Relaxed point defects in Na2CaCu2Si2Se6 (C2)

Each is one defect in a periodic cell, named by the atoms that it adds and removes. Nearby atoms may have rearranged, and its site needn't be the most stable one. Unless it was free, the lattice is the bulk crystal's, which may come from another functional.

Se in place of one Na atom (Ca4Cu8Na7Se25Si8, charge +2, atomic moments summing to 0.7 μB), loosely relaxed in r2SCAN+rVV10:
52
Lattice="5.5839 -5.8255 -7.758 5.5839 5.8255 -7.758 7.9145 -5.8255 7.7189" pbc="T T T"
Si 11.13 0.055 -14.362
Se 10.07 -1.772 -11.631
Se 8.054 -1.852 -9.887
Se 11.285 -4.01 -9.675
Se 11.185 0.044 -9.714
Se 7.889 1.909 -9.62
Cu 8.967 -3.947 -9.153
Cu 15.692 -3.977 -9.13
Si 8.993 0.051 -8.938
Ca 12.344 -2.016 -7.796
Si 12.321 -5.899 -6.608
Si 8.984 -0.045 -6.616
Cu 8.972 -3.954 -6.466
Cu 15.636 -3.783 -6.549
Cu 5.593 1.893 -6.373
Se 16.85 -5.756 -5.896
Se 13.386 -4.001 -5.893
Se 6.66 -3.915 -5.923
Se 10.071 -1.924 -5.94
Se 6.826 -0.051 -5.872
Se 10.03 1.873 -5.939
Se 10.168 -5.9 -5.824
Se 6.497 3.99 -5.645
Na 11.227 -7.905 -3.904
Na 4.479 -3.751 -3.893
Na 11.23 -3.811 -3.908
Na 7.865 -2.066 -3.911
Na 14.593 -2.068 -3.913
Na 7.893 1.936 -3.878
Se 12.299 -5.898 -1.992
Se 8.908 -0.112 -1.952
Se 12.428 -9.783 -1.883
Se 9.024 -7.756 -1.898
Se 9.074 -4.006 -1.92
Se 5.594 -1.902 -1.906
Se 12.392 -1.925 -1.881
Se 2.139 -0.056 -1.918
Cu 13.493 -3.951 -1.347
Cu 6.822 -3.809 -1.272
Si 10.15 -5.894 -1.201
Si 6.757 -0.065 -1.178
Ca 13.51 -7.747 -0.072
Ca 10.105 -1.989 -0.031
Ca 3.353 -1.916 0.016
Si 10.129 -5.868 1.133
Cu 6.763 -3.974 1.306
Se 11.184 -3.966 1.844
Se 11.284 -7.703 1.862
Se 7.968 -5.934 1.874
Se 7.854 -1.937 1.861
Na 8.981 -3.899 3.819
Si 7.897 -5.871 6.552

Se in place of one Na atom (Ca4Cu8Na7Se25Si8, charge -2, atomic moments summing to 0.7 μB), relaxed in r2SCAN+rVV10:
52
Lattice="5.5839 -5.8255 -7.758 5.5839 5.8255 -7.758 7.9145 -5.8255 7.7189" pbc="T T T"
Si 11.243 -0.008 -14.452
Na 10.196 -1.768 -11.65
Se 9 1.794 -10.586
Se 7.944 -1.811 -9.761
Se 11.295 -3.919 -9.605
Se 11.374 -0.257 -9.46
Cu 8.951 -3.896 -9.204
Cu 15.825 -3.929 -9.204
Si 9.098 0.098 -9.073
Se 6.977 1.779 -8.588
Ca 5.702 -1.714 -7.864
Ca 12.464 -2.075 -7.611
Si 9.022 -0.013 -6.711
Si 12.412 -5.901 -6.642
Cu 9.034 -3.939 -6.524
Cu 15.816 -3.905 -6.418
Cu 5.804 1.939 -6.444
Se 16.987 -5.927 -6.063
Se 6.702 -3.885 -6.122
Se 10.219 -5.94 -5.994
Se 10.087 1.878 -5.97
Se 10.11 -1.894 -5.922
Se 13.509 -4.071 -5.794
Se 6.814 4.069 -5.793
Se 6.939 -0.101 -5.721
Na 11.192 -7.937 -3.994
Na 11.175 -3.857 -4.008
Na 7.792 -2.209 -3.966
Na 7.87 2.004 -3.933
Na 14.728 -2.347 -3.693
Se 12.212 -1.681 -2.175
Se 12.13 -5.887 -2.126
Se 2.178 -0.061 -2.05
Se 9.031 -3.972 -1.967
Se 5.725 -1.838 -1.963
Se 8.939 -0.011 -2.033
Se 12.551 -9.659 -1.94
Se 8.967 -7.816 -1.934
Cu 6.712 -3.938 -1.431
Si 10.034 -5.918 -1.288
Si 6.807 -0.001 -1.206
Cu 12.573 -3.747 -1.038
Ca 3.386 -2.11 -0.26
Ca 10.091 -1.903 -0.161
Si 10.198 -5.903 1.038
Cu 6.818 -4.044 1.264
Se 11.32 -3.933 1.551
Se 11.356 -7.705 1.771
Se 7.898 -1.981 1.8
Se 8.11 -5.915 1.973
Na 9.18 -3.774 3.768
Si 7.933 -5.827 6.45

Se in place of one Ca atom (Ca3Cu8Na8Se25Si8, charge -2), relaxed in r2SCAN+rVV10:
52
Lattice="5.5839 -5.8255 -7.758 5.5839 5.8255 -7.758 7.9145 -5.8255 7.7189" pbc="T T T"
Na 10.107 -2.078 -11.594
Se 11.121 -0.054 -9.658
Se 11.261 -3.946 -9.603
Se 7.801 -1.91 -9.62
Se 7.964 1.857 -9.637
Cu 8.929 -3.903 -9.107
Cu 15.202 -3.618 -8.912
Si 8.939 -0.094 -8.929
Ca 12.374 -1.898 -7.781
Si 12.375 -5.831 -6.609
Si 5.615 -5.681 -6.608
Si 8.946 -0.027 -6.599
Cu 15.79 -3.93 -6.473
Cu 9.011 -3.902 -6.353
Cu 5.716 1.973 -6.395
Se 6.71 -3.814 -5.957
Se 10.226 -5.874 -5.851
Se 13.457 -3.919 -5.947
Se 10.13 -1.859 -5.861
Se 6.813 -0.051 -5.866
Se 10.077 1.875 -5.918
Se 6.74 4.053 -5.901
Se 17.029 -5.894 -5.679
Na 7.842 1.983 -3.956
Na 11.237 -7.861 -3.862
Na 4.62 -3.828 -3.879
Na 11.224 -3.786 -3.87
Na 14.58 -2.091 -3.881
Na 7.858 -2.013 -3.906
Se 8.821 -7.437 -2.135
Se 12.271 -5.86 -2.117
Se 5.653 -1.888 -1.878
Se 2.219 -0.11 -1.914
Se 8.906 0.038 -1.938
Se 9.102 -3.82 -1.76
Se 12.483 -2.026 -1.783
Cu 13.591 -4.061 -1.364
Cu 6.773 -3.922 -1.354
Si 10.189 -5.812 -1.246
Si 6.762 -0.02 -1.175
Se 11.805 -8.981 -0.362
Ca 3.392 -1.966 0.016
Ca 10.206 -1.791 0.041
Si 10.238 -5.871 1.114
Cu 6.814 -3.906 1.336
Se 11.269 -3.923 1.773
Se 8.062 -5.851 1.872
Se 7.905 -1.863 1.875
Se 11.274 -7.635 2.095
Na 9.219 -3.766 3.834
Se 6.801 -4.377 5.255
Si 7.954 -5.889 6.512

Se in place of one Ca atom (Ca3Cu8Na8Se25Si8, charge +1, atomic moments summing to 0.7 μB), relaxed in r2SCAN+rVV10:
52
Lattice="5.5839 -5.8255 -7.758 5.5839 5.8255 -7.758 7.9145 -5.8255 7.7189" pbc="T T T"
Si 11.193 -0.061 -14.269
Na 10.099 -2.124 -11.667
Se 10.994 -0.087 -9.72
Se 11.259 -3.931 -9.626
Se 7.806 1.89 -9.602
Se 7.709 -1.95 -9.463
Cu 15.678 -3.863 -9.116
Cu 8.97 -3.898 -9.041
Si 8.859 -0.007 -8.905
Se 5.63 -1.969 -7.753
Ca 12.356 -1.913 -7.798
Si 12.379 -5.869 -6.612
Si 8.949 -0.061 -6.6
Cu 5.661 1.887 -6.458
Cu 8.981 -3.971 -6.359
Cu 15.75 -3.948 -6.447
Se 13.444 -3.947 -5.94
Se 10.077 -1.915 -5.919
Se 6.736 -0.152 -5.934
Se 10.042 1.815 -5.88
Se 6.748 3.893 -5.864
Se 10.228 -5.903 -5.839
Se 16.939 -5.924 -5.824
Se 6.723 -4.061 -5.732
Na 11.243 -7.874 -3.906
Na 4.431 -3.817 -3.87
Na 11.184 -3.743 -3.94
Na 14.6 -2.056 -3.898
Na 7.86 -2.04 -3.889
Na 7.861 2.026 -3.88
Se 12.237 -5.747 -2.12
Se 8.988 -7.673 -1.978
Se 12.348 -1.712 -1.963
Se 8.9 -0.01 -1.977
Se 8.959 -3.922 -1.895
Se 5.62 -1.863 -1.937
Se 2.162 -0.023 -1.895
Se 12.446 -9.616 -1.688
Cu 6.632 -3.946 -1.378
Cu 13.365 -3.799 -1.425
Si 10.117 -5.803 -1.306
Si 6.744 -0.02 -1.184
Ca 3.419 -1.958 -0.003
Ca 10.115 -1.929 -0.05
Si 10.22 -5.847 1.013
Cu 6.789 -3.993 1.312
Se 11.377 -7.776 1.631
Se 11.252 -3.96 1.769
Se 8.096 -5.926 1.88
Se 7.872 -1.937 1.853
Na 9.04 -3.842 3.837
Si 7.954 -5.794 6.647

Se in place of one Ca atom (Ca3Cu8Na8Se25Si8, charge -1, atomic moments summing to 0.8 μB), relaxed in r2SCAN+rVV10:
52
Lattice="5.5839 -5.8255 -7.758 5.5839 5.8255 -7.758 7.9145 -5.8255 7.7189" pbc="T T T"
Na 10.082 -2.056 -11.59
Se 11.121 -0.042 -9.674
Se 11.257 -3.926 -9.598
Se 7.798 -1.897 -9.625
Se 7.958 1.862 -9.623
Cu 8.925 -3.89 -9.108
Cu 15.237 -3.58 -8.928
Si 8.945 -0.087 -8.924
Ca 12.334 -1.878 -7.766
Si 12.397 -5.826 -6.612
Si 5.681 -5.746 -6.604
Si 8.941 -0.03 -6.593
Cu 15.856 -3.904 -6.496
Cu 9.001 -3.893 -6.381
Cu 5.69 1.944 -6.38
Se 13.509 -3.911 -5.964
Se 6.692 -3.825 -5.998
Se 6.8 -0.071 -5.875
Se 10.064 1.873 -5.902
Se 6.756 4.003 -5.878
Se 17.043 -5.88 -5.779
Se 10.248 -5.841 -5.843
Se 10.118 -1.861 -5.84
Na 7.825 1.943 -3.952
Na 11.213 -7.85 -3.896
Na 4.612 -3.83 -3.88
Na 11.261 -3.815 -3.876
Na 14.601 -2.096 -3.889
Na 7.856 -2.005 -3.916
Se 8.791 -7.437 -2.139
Se 12.253 -5.935 -1.997
Se 5.672 -1.869 -1.888
Se 2.253 -0.118 -1.934
Se 8.917 0.072 -1.921
Se 9.091 -3.827 -1.809
Se 12.509 -2.068 -1.799
Cu 6.761 -3.91 -1.354
Cu 13.58 -4.121 -1.34
Si 10.123 -5.804 -1.219
Si 6.762 0.006 -1.175
Se 11.819 -8.906 -0.384
Ca 3.43 -1.962 0.023
Ca 10.188 -1.826 -0.002
Si 10.178 -5.833 1.135
Cu 6.795 -3.886 1.344
Se 11.245 -3.902 1.777
Se 8.021 -5.838 1.911
Se 7.914 -1.859 1.876
Se 11.285 -7.587 2.073
Na 9.196 -3.761 3.853
Se 6.783 -4.424 5.323
Si 8.013 -5.955 6.522

Se in place of one Ca atom (Ca3Cu8Na8Se25Si8, charge -3, atomic moments summing to 0.7 μB), relaxed in r2SCAN+rVV10:
52
Lattice="5.5839 -5.8255 -7.758 5.5839 5.8255 -7.758 7.9145 -5.8255 7.7189" pbc="T T T"
Si 11.185 0.011 -14.304
Na 10.097 -2.068 -11.561
Se 11.115 -0.041 -9.665
Se 11.257 -3.983 -9.647
Se 7.807 -1.853 -9.629
Se 7.945 1.934 -9.628
Cu 15.476 -3.792 -9.105
Cu 8.958 -3.821 -9.033
Si 8.925 -0.026 -8.94
Ca 12.375 -1.964 -7.846
Si 12.412 -5.786 -6.597
Cu 16.03 -3.843 -6.565
Si 8.934 -0.002 -6.614
Cu 8.976 -3.907 -6.336
Cu 5.685 1.912 -6.335
Se 13.586 -3.914 -5.987
Se 10.006 1.945 -5.988
Se 10.125 -1.856 -5.909
Se 6.811 -0.106 -5.851
Se 10.27 -5.83 -5.801
Se 6.686 -3.928 -5.828
Se 6.742 3.965 -5.79
Se 16.99 -5.908 -5.616
Na 4.56 -3.812 -3.87
Na 7.855 -2.085 -3.91
Na 7.883 1.934 -3.947
Na 11.309 -3.716 -3.826
Na 14.391 -1.716 -3.797
Na 11.387 -7.954 -3.746
Se 8.955 -7.546 -2.081
Se 12.35 -5.834 -2.061
Se 8.891 -0.048 -1.976
Se 9.121 -3.874 -1.779
Se 5.635 -1.909 -1.818
Se 12.427 -1.961 -1.661
Se 2.017 0.124 -1.731
Cu 13.579 -3.968 -1.271
Cu 6.795 -3.938 -1.326
Si 10.256 -5.832 -1.233
Si 6.761 -0.039 -1.163
Se 12.072 -9.292 -0.567
Ca 3.303 -1.831 0.013
Ca 10.178 -1.814 0.066
Si 10.265 -5.89 1.111
Cu 6.755 -3.874 1.355
Se 8.033 -5.84 1.63
Se 11.241 -3.919 1.803
Se 7.897 -1.85 1.87
Se 11.156 -7.581 2.278
Na 9.208 -3.751 3.847
Se 6.69 -4.793 4.52
Si 7.628 -5.565 6.575

Se in place of one Cu atom (Ca4Cu7Na8Se25Si8, charge +3), relaxed in r2SCAN+rVV10:
52
Lattice="5.5839 -5.8255 -7.758 5.5839 5.8255 -7.758 7.9145 -5.8255 7.7189" pbc="T T T"
Si 11.09 0.02 -14.393
Na 10.036 -2.039 -11.515
Se 11.106 -0.049 -9.673
Se 11.245 -3.94 -9.589
Se 7.819 -1.886 -9.597
Se 7.902 1.914 -9.595
Cu 8.931 -3.929 -9.129
Cu 15.619 -3.893 -9.081
Si 8.947 -0.026 -8.937
Ca 5.588 -2.081 -7.726
Ca 12.315 -1.928 -7.724
Se 5.565 1.935 -6.872
Si 12.364 -5.851 -6.601
Si 9.033 0.038 -6.623
Cu 9.078 -3.89 -6.489
Cu 15.732 -3.909 -6.402
Se 13.419 -3.949 -5.896
Se 10.032 1.934 -5.908
Se 6.694 3.931 -5.851
Se 10.204 -5.865 -5.811
Se 16.922 -5.884 -5.805
Se 6.78 -4.114 -5.827
Se 9.996 -1.837 -5.783
Se 6.848 -0.022 -5.769
Na 11.209 -7.9 -3.879
Na 11.226 -3.875 -3.891
Na 14.611 -2.06 -3.915
Na 4.525 -3.834 -3.849
Na 7.92 -2.168 -3.762
Na 7.924 2.027 -3.778
Se 8.882 -0.027 -1.986
Se 12.341 -9.821 -1.865
Se 8.972 -7.69 -1.892
Se 12.29 -5.953 -1.917
Se 5.668 -1.887 -1.947
Se 12.327 -1.909 -1.913
Se 2.121 -0.056 -1.94
Se 9.073 -3.944 -1.818
Cu 13.486 -3.946 -1.478
Cu 6.744 -3.922 -1.355
Si 10.114 -5.861 -1.191
Si 6.744 -0.022 -1.178
Ca 3.499 -1.861 -0.064
Ca 10.031 -1.827 -0.04
Si 10.126 -5.953 1.124
Cu 6.755 -3.92 1.306
Se 11.283 -7.721 1.921
Se 11.159 -3.938 1.864
Se 7.858 -1.911 1.905
Se 8.027 -5.813 1.979
Na 8.891 -3.753 3.979
Si 7.888 -5.868 6.522

Se in place of one Cu atom (Ca4Cu7Na8Se25Si8, charge -1), relaxed in r2SCAN+rVV10:
52
Lattice="5.5839 -5.8255 -7.758 5.5839 5.8255 -7.758 7.9145 -5.8255 7.7189" pbc="T T T"
Se 12.587 -1.498 -13.314
Na 10.137 -2.223 -11.834
Se 11.099 -0.078 -9.832
Se 11.225 -3.997 -9.73
Se 7.825 -1.882 -9.588
Se 7.823 1.828 -9.533
Cu 8.929 -3.907 -9.121
Cu 15.662 -3.92 -9.135
Si 8.999 -0.04 -8.933
Ca 12.35 -1.989 -7.951
Ca 5.527 -1.549 -7.652
Si 12.35 -5.805 -6.661
Si 9.231 -0.075 -6.614
Si 5.734 -5.762 -6.491
Cu 15.777 -3.97 -6.436
Cu 8.941 -3.858 -6.407
Se 5.187 1.236 -6.231
Se 13.456 -3.909 -6.021
Se 6.61 -3.711 -5.981
Se 10.205 -5.826 -5.891
Se 10.299 -1.954 -5.919
Se 10.13 1.916 -5.942
Se 17.026 -5.884 -5.834
Se 7.23 -0.278 -5.646
Na 7.782 2.004 -4.033
Na 11.243 -7.874 -3.926
Na 4.442 -3.789 -3.868
Na 11.287 -3.773 -3.892
Na 14.569 -2.1 -3.861
Na 7.95 -2.259 -3.819
Se 12.218 -5.805 -2.086
Se 9.009 -7.718 -2.022
Se 8.868 -0.036 -2.031
Se 5.6 -1.926 -1.879
Se 2.132 -0.038 -1.944
Se 9.039 -3.934 -1.841
Se 12.485 -1.94 -1.788
Se 12.415 -9.723 -1.717
Cu 6.713 -3.967 -1.38
Si 10.109 -5.87 -1.244
Si 6.72 -0.046 -1.232
Cu 13.485 -3.977 -0.773
Ca 10.125 -1.786 -0.096
Ca 3.294 -1.925 0.032
Si 9.967 -5.901 1.098
Cu 6.855 -3.857 1.313
Se 7.816 -5.965 1.823
Se 10.688 -3.856 1.818
Se 11.145 -7.692 1.902
Se 7.906 -1.81 1.853
Na 8.823 -3.846 3.974
Si 7.93 -5.836 6.662

Se in place of one Cu atom (Ca4Cu7Na8Se25Si8, charge -2, atomic moments summing to 0.7 μB), relaxed in r2SCAN+rVV10:
52
Lattice="5.5839 -5.8255 -7.758 5.5839 5.8255 -7.758 7.9145 -5.8255 7.7189" pbc="T T T"
Si 11.287 0.023 -14.215
Na 10.133 -2.128 -11.702
Se 11.286 -4.055 -9.71
Se 11.095 -0.085 -9.732
Se 7.838 -1.874 -9.587
Se 7.906 1.885 -9.599
Cu 8.979 -3.89 -9.106
Cu 15.606 -3.907 -9.082
Si 8.965 -0.036 -8.871
Ca 12.363 -2.035 -7.916
Ca 5.601 -1.487 -7.64
Si 12.379 -5.865 -6.608
Si 9.073 -0.057 -6.526
Cu 8.983 -3.873 -6.397
Cu 15.803 -3.879 -6.399
Se 13.465 -3.944 -5.961
Se 10.205 -5.854 -5.874
Se 6.667 -3.778 -5.935
Se 10.253 -1.92 -5.93
Se 10.151 1.884 -5.927
Se 17.015 -5.837 -5.772
Se 6.834 4.077 -5.702
Se 7.072 -0.071 -5.562
Na 11.165 -7.912 -3.972
Na 11.244 -3.792 -3.955
Na 14.645 -1.965 -3.98
Na 4.521 -3.762 -3.86
Na 7.948 2.017 -3.87
Na 7.986 -2.11 -3.841
Se 12.253 -5.933 -2.27
Se 12.387 -1.7 -2.067
Se 9.021 -7.676 -1.976
Se 9.121 -3.913 -1.863
Se 5.665 -1.958 -1.826
Se 8.985 -0.148 -1.811
Se 2.115 -0.012 -1.842
Se 12.381 -9.631 -1.554
Cu 13.426 -3.889 -1.585
Cu 6.799 -4.002 -1.39
Si 10.193 -5.842 -1.209
Si 6.797 -0.086 -1.166
Ca 3.33 -1.933 0.045
Ca 10.385 -2.175 0.204
Se 12.456 -4.277 0.559
Si 10.366 -5.644 1.132
Cu 6.872 -3.938 1.253
Se 8.004 -5.987 1.593
Se 11.279 -7.645 1.905
Se 7.909 -1.879 1.892
Se 10.576 -3.928 2.667
Na 8.181 -4.341 3.901
Si 7.899 -5.789 6.702

Se in place of one Si atom (Ca4Cu8Na8Se25Si7, charge -2), relaxed in r2SCAN+rVV10:
52
Lattice="5.5839 -5.8255 -7.758 5.5839 5.8255 -7.758 7.9145 -5.8255 7.7189" pbc="T T T"
Na 10.293 -2.237 -11.591
Se 7.893 -1.853 -9.768
Se 11.116 -0.042 -9.776
Se 7.93 1.887 -9.578
Se 10.99 -4.025 -9.376
Cu 15.786 -4.377 -8.964
Si 8.979 -0.031 -8.932
Cu 8.445 -3.866 -8.5
Ca 5.696 -2.05 -7.766
Ca 12.232 -1.898 -7.75
Cu 15.303 -2.88 -7.085
Se 18.249 -6.298 -6.663
Si 12.43 -5.847 -6.556
Se 16.032 -5.153 -6.628
Si 9.048 -0.012 -6.58
Se 7.145 -3.931 -6.282
Cu 5.758 1.896 -6.324
Cu 9.452 -3.68 -6.216
Se 10.103 1.937 -5.968
Se 6.882 -0.125 -5.881
Se 10.299 -5.897 -5.752
Se 13.281 -3.824 -5.839
Se 6.912 3.83 -5.72
Se 10.34 -1.613 -5.606
Na 4.726 -4.221 -4.504
Na 7.761 -2.214 -4.047
Na 11.243 -7.958 -3.876
Na 14.719 -2.116 -3.891
Na 7.853 1.972 -3.869
Na 11.22 -3.94 -3.822
Se 8.717 -0.138 -2.182
Se 12.37 -2.006 -2.088
Se 12.439 -9.884 -1.96
Se 12.294 -5.957 -1.935
Se 9.042 -4.027 -1.867
Se 5.552 -1.92 -1.855
Se 2.014 -0.097 -1.795
Se 9.11 -7.884 -1.592
Cu 13.517 -3.972 -1.36
Cu 6.727 -3.905 -1.363
Si 13.338 -0.164 -1.16
Si 10.164 -5.876 -1.108
Si 6.678 -0.056 -1.142
Ca 10.158 -1.85 -0.118
Ca 3.317 -1.867 0.098
Si 10.269 -5.733 1.199
Cu 6.836 -3.927 1.374
Se 11.303 -3.791 1.763
Se 8.093 -5.856 1.915
Se 7.949 -1.911 1.908
Se 11.387 -7.53 1.995
Na 9.123 -3.882 3.886

Se in place of one Si atom (Ca4Cu8Na8Se25Si7, charge -4), loosely relaxed in r2SCAN+rVV10:
52
Lattice="5.5839 -5.8255 -7.758 5.5839 5.8255 -7.758 7.9145 -5.8255 7.7189" pbc="T T T"
Na 10.184 -1.93 -11.726
Se 11.212 -3.938 -9.658
Se 11.134 -0.032 -9.598
Se 7.93 1.901 -9.527
Se 7.874 -1.935 -9.445
Cu 8.915 -3.991 -8.97
Si 8.956 -0.022 -8.851
Cu 16.14 -4.111 -8.838
Ca 12.391 -1.942 -7.811
Ca 5.588 -2.504 -7.659
Se 17.799 -5.25 -7.395
Si 12.309 -5.87 -6.712
Si 8.963 -0.019 -6.542
Cu 9.158 -3.654 -6.294
Cu 5.853 1.89 -6.348
Cu 15.712 -4.124 -6.239
Se 13.299 -3.948 -5.977
Se 10.172 -5.813 -5.937
Se 6.807 -0.214 -5.877
Se 9.995 1.93 -5.933
Se 10.315 -1.694 -5.789
Se 6.644 3.986 -5.825
Se 6.976 -3.97 -5.69
Se 16.048 -6.073 -4.89
Na 4.663 -4.262 -4.173
Na 11.13 -7.715 -4.044
Na 7.803 2.128 -3.974
Na 11.184 -3.906 -3.886
Na 14.678 -2.23 -3.913
Na 7.864 -2.076 -3.87
Se 12.371 -1.938 -2.132
Se 8.89 -0.023 -1.989
Se 12.357 -5.924 -1.901
Se 5.557 -1.882 -1.923
Se 2.056 -0.043 -1.935
Se 9.21 -7.884 -1.761
Se 9.136 -3.956 -1.737
Cu 6.78 -3.856 -1.356
Cu 13.508 -3.89 -1.323
Si 6.723 -0.031 -1.262
Si 10.206 -5.904 -1.126
Ca 3.126 -1.867 0.113
Ca 10.378 -1.631 0.218
Si 10.257 -5.9 1.187
Cu 6.69 -4.129 1.279
Se 7.731 -2.026 1.561
Se 11.358 -4.003 1.8
Se 8.082 -5.935 1.902
Se 11.269 -7.792 1.975
Na 9.307 -3.235 3.626
Se 6.954 -3.864 5.049
Si 7.701 -5.698 6.142

Se in place of one Si atom (Ca4Cu8Na8Se25Si7, charge -1, atomic moments summing to 0.7 μB), loosely relaxed in r2SCAN+rVV10:
52
Lattice="5.5839 -5.8255 -7.758 5.5839 5.8255 -7.758 7.9145 -5.8255 7.7189" pbc="T T T"
Se 10.621 -0.345 -14.31
Na 10.299 -2.228 -11.612
Se 7.858 -1.857 -9.777
Se 11.122 -0.065 -9.782
Se 7.948 1.868 -9.629
Se 10.993 -4.016 -9.389
Si 8.98 -0.055 -8.953
Cu 15.862 -4.417 -8.901
Cu 8.286 -3.852 -8.494
Ca 12.261 -1.908 -7.758
Cu 15.28 -2.942 -7.042
Si 12.419 -5.847 -6.562
Se 16.226 -5.161 -6.589
Si 9.024 -0.042 -6.604
Cu 5.749 1.899 -6.353
Se 7.049 -3.832 -6.267
Cu 9.363 -3.83 -6.229
Se 6.858 -0.132 -5.895
Se 10.11 1.869 -5.945
Se 13.289 -3.844 -5.835
Se 6.987 3.791 -5.771
Se 10.294 -5.957 -5.742
Se 10.257 -1.724 -5.677
Na 4.497 -4.039 -4.224
Na 7.782 -2.169 -3.986
Na 11.245 -7.994 -3.863
Na 14.651 -2.076 -3.903
Na 11.219 -3.895 -3.832
Na 7.855 1.974 -3.846
Se 8.743 -0.104 -2.154
Se 12.48 -9.909 -1.985
Se 12.271 -5.926 -1.986
Se 12.375 -2.01 -1.974
Se 9.028 -4.03 -1.89
Se 5.593 -1.909 -1.899
Se 2.075 -0.118 -1.797
Se 9.147 -7.913 -1.576
Cu 13.548 -3.995 -1.382
Cu 6.713 -3.917 -1.38
Si 13.411 -0.159 -1.169
Si 10.151 -5.873 -1.124
Si 6.681 -0.027 -1.148
Ca 13.499 -7.804 -0.106
Ca 10.079 -1.846 -0.129
Ca 3.41 -1.95 0.049
Si 10.253 -5.7 1.184
Cu 6.838 -3.904 1.342
Se 11.3 -3.751 1.742
Se 8.079 -5.832 1.902
Se 7.948 -1.894 1.91
Se 11.343 -7.51 1.98
Na 9.16 -3.89 3.865

Se in place of one Si atom (Ca4Cu8Na8Se25Si7, charge -3, atomic moments summing to 0.7 μB), loosely relaxed in r2SCAN+rVV10:
52
Lattice="5.5839 -5.8255 -7.758 5.5839 5.8255 -7.758 7.9145 -5.8255 7.7189" pbc="T T T"
Na 10.222 -1.982 -11.691
Se 11.214 -3.965 -9.623
Se 7.866 -1.898 -9.577
Se 11.162 -0.057 -9.62
Se 7.956 1.877 -9.603
Cu 8.901 -3.935 -8.961
Cu 16.031 -4.059 -8.93
Si 8.984 -0.032 -8.884
Ca 12.394 -1.96 -7.795
Ca 5.625 -2.436 -7.678
Se 17.647 -5.169 -7.413
Si 12.322 -5.887 -6.662
Si 8.979 -0.035 -6.565
Cu 5.858 1.85 -6.392
Cu 9.14 -3.689 -6.286
Cu 15.623 -3.943 -6.211
Se 6.546 3.994 -5.955
Se 10.174 -5.846 -5.913
Se 13.268 -3.945 -5.897
Se 6.823 -0.226 -5.89
Se 10.005 1.914 -5.93
Se 6.942 -4.019 -5.757
Se 10.301 -1.725 -5.801
Se 16.316 -5.979 -5.11
Na 11.156 -7.732 -4.011
Na 4.719 -4.054 -4.046
Na 7.768 2.173 -4.034
Na 11.147 -3.921 -3.86
Na 7.846 -2.115 -3.9
Na 14.688 -2.127 -3.889
Se 12.389 -1.969 -2.115
Se 8.883 -0.038 -2.006
Se 12.352 -5.927 -1.879
Se 5.574 -1.904 -1.863
Se 2.055 -0.025 -1.882
Se 9.171 -7.851 -1.796
Se 9.128 -3.948 -1.731
Cu 6.783 -3.884 -1.336
Cu 13.55 -3.913 -1.313
Si 6.741 -0.047 -1.222
Si 10.195 -5.899 -1.124
Ca 3.139 -1.907 0.112
Ca 10.352 -1.714 0.109
Si 10.234 -5.877 1.188
Cu 6.729 -4.044 1.355
Se 7.822 -1.978 1.712
Se 11.353 -3.992 1.788
Se 8.062 -5.926 1.912
Se 11.289 -7.746 1.976
Na 9.297 -3.601 3.69
Se 6.917 -3.916 5.132
Si 7.707 -5.764 6.197
